Relaxed structures from a DFT study of these cases:
- bulk wurtzite AlN; stress-free
- bulk rutile IrO2; stress-free
- a shorted capacitor of wurtzite AlN (0001) between O-ended IrO2(101) electrodes; 8 cation planes thick, rutile IrO2 strained to fit the film, single domain

They can include metastable forms, forms that only their symmetry keeps from distorting, and reference structures, such as a clean host or a free molecule. Many lattices were held, and may come from another functional. Learned potentials proposed many of the starting structures, and made any amorphous part.

A periodic stack of film and electrode (48 Al, 16 Ir, 48 N and 32 O atoms), relaxed in r2SCAN+rVV10 with its third lattice vector free:
144
Lattice="0 5.3705 0 -9.302 0 0 -1.5728 2.1141 30.3536" pbc="T T T"
Al -7.807 2.611 0.077
Al -4.636 2.651 0.233
Al -3.173 5.383 0.196
N -1.594 2.741 1.81
N -9.342 5.422 1.781
N -7.773 2.676 1.945
N -6.248 5.31 1.869
N -3.124 5.359 2.042
N -4.675 2.707 2.059
Al -7.797 0.865 2.445
Al -1.55 0.949 2.431
Al -9.349 3.633 2.397
Al -4.715 0.865 2.512
Al -6.254 3.582 2.556
Al -3.088 3.577 2.566
N -9.339 3.603 4.341
N -7.784 0.892 4.368
N -4.704 0.891 4.414
N -1.567 0.924 4.364
N -6.244 3.59 4.435
N -3.118 3.578 4.443
Al -7.805 2.687 4.942
Al -9.336 5.379 4.946
Al -3.121 5.39 4.944
Al -4.686 2.687 4.974
Al -1.559 2.697 4.969
Al -6.249 5.379 4.993
N -7.795 2.69 6.858
N -4.687 2.696 6.877
N -1.571 2.695 6.871
N -9.334 5.376 6.862
N -6.242 5.381 6.893
N -3.128 5.387 6.854
Al -7.793 0.909 7.446
Al -4.677 0.904 7.435
Al -1.583 0.904 7.433
Al -9.331 3.589 7.447
Al -6.244 3.581 7.438
Al -3.129 3.594 7.424
N -4.678 0.904 9.334
N -1.587 0.904 9.332
N -3.132 3.593 9.33
N -7.791 0.914 9.359
N -9.332 3.588 9.357
N -6.243 3.582 9.354
Al -7.788 2.698 9.942
Al -4.676 2.692 9.904
Al -1.592 2.689 9.907
Al -9.347 5.383 9.907
Al -6.227 5.384 9.892
Al -3.132 5.378 9.915
N -4.672 2.691 11.807
N -1.595 2.684 11.806
N -9.352 5.381 11.803
N -6.223 5.388 11.786
N -3.131 5.377 11.813
N -7.789 2.7 11.898
Al -4.675 0.902 12.406
Al -1.594 0.904 12.421
Al -9.392 3.61 12.376
Al -6.186 3.618 12.358
Al -3.129 3.592 12.406
Al -7.785 6.225 12.357
N -9.356 3.597 14.297
N -6.227 3.621 14.269
N -3.124 3.584 14.291
N -7.789 6.256 14.263
N -4.691 6.265 14.295
N -1.578 6.263 14.315
Al -7.782 2.695 14.411
Al -4.683 2.694 14.868
Al -1.597 2.675 14.927
Al -9.323 5.388 14.944
Al -6.249 5.405 14.946
Al -3.137 5.365 14.93
N -4.721 2.712 16.702
N -1.564 2.662 16.807
N -9.273 5.362 16.795
N -6.294 5.434 16.812
N -3.145 5.358 16.824
Al -4.691 6.322 17.381
O -7.731 2.783 17.527
Al -3.159 3.539 17.46
Al -9.432 3.635 17.491
Al -6.095 3.692 17.509
Al -1.555 6.244 17.467
Al -7.848 6.193 17.84
O -9.192 1.333 19.091
O -5.375 3.995 19.101
O -4.705 6.689 19.109
O -9.853 3.998 19.171
Ir -3.734 2.997 19.82
Ir -1.471 5.665 19.857
Ir -6.267 5.644 19.954
Ir -8.361 3.015 20.069
O -2.26 1.941 20.614
O -2.954 4.63 20.625
O -6.895 1.937 20.812
N -7.582 4.633 20.759
O -9.21 3.201 21.818
O -5.137 5.948 21.849
O -4.589 3.205 21.895
O -9.879 5.857 21.869
Ir -1.41 2.142 22.501
Ir -3.747 4.84 22.527
Ir -8.359 4.868 22.548
Ir -6.032 2.162 22.595
O -2.208 3.826 23.241
O -6.885 3.8 23.337
O -7.531 6.484 23.33
O -2.9 6.498 23.266
O -9.883 2.349 24.337
O -5.249 2.334 24.412
O -9.177 5.037 24.424
O -4.527 5.018 24.368
Ir -1.405 4.011 25.082
Ir -8.388 6.723 25.142
Ir -3.708 6.693 25.092
Ir -6.042 4.003 25.15
O -2.977 3.04 25.749
O -2.148 5.721 25.75
O -7.575 3.038 25.882
O -6.865 5.693 25.853
O -4.496 6.878 26.928
O -9.957 4.163 26.952
O -5.24 4.172 26.99
O -9.196 6.895 26.958
Ir -1.454 5.84 27.646
Ir -3.639 3.166 27.682
Ir -6.115 5.925 27.656
Ir -8.367 3.212 27.783
O -2.088 2.179 28.212
O -3.057 4.925 28.232
N -7.023 2.044 28.336
N -7.517 4.901 28.511
N -9.255 3.026 29.735
N -7.766 5.438 29.823
N -10.753 5.733 29.828
N -3.425 3.089 29.879
O -4.876 5.792 29.976
Al -1.648 2.204 30.063
Al -3.146 4.897 30.125
O -6.223 3.047 30.336
Al -7.765 7.424 30.25
